Relaxed structures from a DFT study of the aqueous cleavage of the Si-N bond of Si(OH)2-NH in the ring Si(OH)2NH(SiH2NH)2 (a cluster model of silicon nitride) by H3PO4; 3 further explicit waters

They can include metastable forms and fragments. Learned potentials proposed many of the starting structures.

The reactants' complex (18 H, 3 N, 9 O, 1 P and 3 Si atoms, singlet), relaxed in B3LYP-D4 in a continuum of water:
34
pbc="F F F"
O -0.411 -2.013 1.284
Si 0.691 -1.552 0.19
O 1.921 -0.689 0.801
N 1.203 -2.89 -0.722
Si 2.04 -2.916 -2.242
N 1.359 -1.567 -3.091
Si -0.175 -0.9 -2.742
N -0.152 -0.407 -0.98
O 0.937 1.404 2.087
P -0.374 1.339 2.836
O -0.113 1.341 4.416
O -1.186 2.687 2.625
O -1.247 0.14 2.562
O -1.825 2.988 0.094
O -2.643 0.339 0.205
O 0.776 2.242 -0.504
H -0.75 -1.276 1.87
H 1.651 0.108 1.344
H 1.018 -3.801 -0.297
H 3.506 -2.71 -2.159
H 1.778 -4.238 -2.857
H 1.938 -1.08 -3.777
H -1.289 -1.864 -2.813
H -0.417 0.319 -3.532
H -1.133 -0.248 -0.646
H 0.96 2.069 0.452
H 0.526 2.009 4.716
H -1.447 2.861 1.66
H -2.259 2.113 -0.015
H -0.929 2.859 -0.291
H -3.495 -0.12 0.163
H -2.309 0.233 1.128
H 0.289 0.542 -0.902
H 1.563 2.676 -0.865

The products' complex (18 H, 3 N, 9 O, 1 P and 3 Si atoms, singlet), relaxed in B3LYP-D4 in a continuum of water:
34
pbc="F F F"
O -1.709 1.362 0.916
Si -1.876 -0.208 0.434
O -3.149 -0.971 1.087
N -2.007 -0.247 -1.262
Si -1.324 0.863 -2.399
N 0.293 1.31 -1.966
Si 0.852 2.722 -1.211
N 0.958 2.427 0.603
O 1.699 -1.814 1.732
P 0.421 -2.163 1.022
O -0.389 -3.308 1.553
O 0.69 -2.461 -0.522
O -0.469 -0.829 1.022
O -2.571 -2.743 2.991
O 2.864 0.38 0.814
O 2.413 -0.752 -1.622
H -2.42 1.991 0.722
H -3.008 -1.606 1.846
H -2.467 -1.068 -1.659
H -1.358 0.194 -3.719
H -2.073 2.141 -2.447
H 0.996 0.56 -2.041
H 2.235 3.076 -1.574
H -0.107 3.831 -1.349
H 0.039 2.101 0.962
H 3.72 0.537 1.238
H 2.78 -0.314 -0.815
H 1.346 -1.842 -0.959
H -1.75 -3.045 2.514
H -3.168 -3.507 2.987
H 2.474 -0.435 1.247
H 1.226 3.263 1.139
H 1.669 1.68 0.813
H 3.169 -1.126 -2.098

An intermediate (18 H, 3 N, 9 O, 1 P and 3 Si atoms, singlet), relaxed in B3LYP-D4 in a continuum of water:
34
pbc="F F F"
O -1.179 1.239 -1.021
Si 0.134 0.263 -0.999
O 1.237 0.058 -2.217
N 0.724 -0.324 0.651
Si 2.451 -0.852 0.751
N 3.357 0.563 0.419
Si 2.97 1.925 -0.56
N 1.175 1.97 -0.621
O -0.673 -1.235 -1.34
P -1.514 -2.35 -0.606
O -0.906 -3.731 -1.168
O -1.247 -2.238 0.88
O -2.942 -2.322 -1.06
O -2.573 0.014 1.933
O -0.423 1.704 2.223
O -3.683 0.245 -0.718
H -2.085 0.839 -1.016
H 1.133 -0.764 -2.719
H 0.093 -1.12 0.926
H 2.56 -1.948 -0.231
H 2.717 -1.332 2.119
H 4.252 0.629 0.911
H 3.472 3.151 0.095
H 3.434 1.87 -1.958
H 0.874 2.613 -1.364
H -2.124 -0.819 1.659
H 0.011 -3.895 -0.891
H 0.782 2.373 0.241
H 0.516 0.419 1.361
H -3.086 0.259 1.138
H -0.205 1.793 3.163
H -1.257 1.167 2.195
H -3.57 -0.721 -0.918
H -4.424 0.559 -1.258

An intermediate (18 H, 3 N, 9 O, 1 P and 3 Si atoms, singlet), relaxed in B3LYP-D4 in a continuum of water:
34
pbc="F F F"
O 1.245 -1.37 1.965
Si 0.124 -1.185 0.753
O -1.447 -1.695 1.004
N 0.522 -3.091 0.295
Si 1.95 -3.424 -0.754
N 1.529 -2.766 -2.273
Si 0.749 -1.228 -2.414
N 0.623 -0.617 -0.808
O -0.343 0.522 1.264
P 0.396 1.661 2.021
O -0.705 2.586 2.654
O 1.322 1.164 3.076
O 1.19 2.507 0.954
O -2.166 1.611 -0.613
O -2.351 3.77 1.03
O 0.12 2.893 -1.386
H 1.407 -0.575 2.518
H -2.037 -1.007 1.343
H 0.61 -3.559 1.205
H 2.154 -4.883 -0.868
H 3.09 -2.785 -0.069
H 1.542 -3.39 -3.081
H -0.552 -1.419 -3.111
H 1.526 -0.234 -3.197
H -2.79 1.019 -1.057
H -0.743 2.42 -1.325
H -1.347 3.061 2.023
H 0.698 0.401 -0.815
H -0.314 -3.507 -0.134
H -1.671 1.067 0.034
H -3.216 3.916 1.444
H -2.491 3.053 0.367
H 0.762 2.647 0.042
H 0.617 2.439 -2.085

An intermediate (18 H, 3 N, 9 O, 1 P and 3 Si atoms, singlet), relaxed in B3LYP-D4 in a continuum of water:
34
pbc="F F F"
O -1.535 0.325 0.041
Si -0.016 0.549 -0.685
O 0.245 1.92 -1.564
N 1.106 -0.759 -0.552
Si 1.826 -1.995 -1.515
N 0.578 -2.616 -2.541
Si -1.007 -1.985 -2.569
N -0.78 -0.204 -2.415
O -1.414 1.767 2.244
P 0.158 1.984 2.125
O 0.513 3.429 2.173
O 0.819 1.249 3.345
O 0.597 1.246 0.846
O -1.459 -1.915 1.759
O 0.761 -1.326 3.197
O 1.274 4.153 -0.355
H -2.331 0.211 -0.497
H 0.627 2.703 -1.094
H 1.563 -0.717 0.36
H 2.376 -3.009 -0.58
H 2.95 -1.527 -2.37
H 0.845 -3.247 -3.297
H -1.874 -2.351 -1.43
H -1.667 -2.306 -3.851
H -1.654 0.307 -2.597
H -2.256 -1.905 2.31
H -0.152 0.121 -3.161
H -1.736 1.21 1.484
H -0.066 -1.582 2.707
H -1.558 -1.148 1.155
H 0.78 0.227 3.314
H 0.694 -1.755 4.064
H 1.006 4.005 0.585
H 0.786 4.942 -0.637

A reactant or product on its own (12 H, 3 N, 6 O, 1 P and 3 Si atoms, singlet), relaxed in B3LYP-D4 in a continuum of water:
25
pbc="F F F"
N -2.081 -0.453 1.04
Si -0.83 -0.648 2.375
N 0.682 -0.195 1.749
Si 1.909 -1.159 0.992
N 1.979 -0.79 -0.699
Si 0.654 -0.476 -1.712
O -0.612 -1.438 -1.275
O 1.149 -0.699 -3.251
O 0.024 1.034 -1.599
P -0.263 2.252 -0.593
O -1.624 2.038 0.011
O -0.3 3.507 -1.597
O 0.901 2.457 0.317
H -1.847 -1.044 0.222
H -3.045 -0.665 1.328
H -0.868 -2.075 2.732
H -1.323 0.249 3.434
H 0.817 0.816 1.6
H 3.257 -0.884 1.538
H 1.521 -2.564 1.261
H 2.905 -0.587 -1.079
H -0.487 -2.399 -1.304
H 0.616 -0.346 -3.98
H -1.082 3.53 -2.174
H -2.051 0.539 0.668
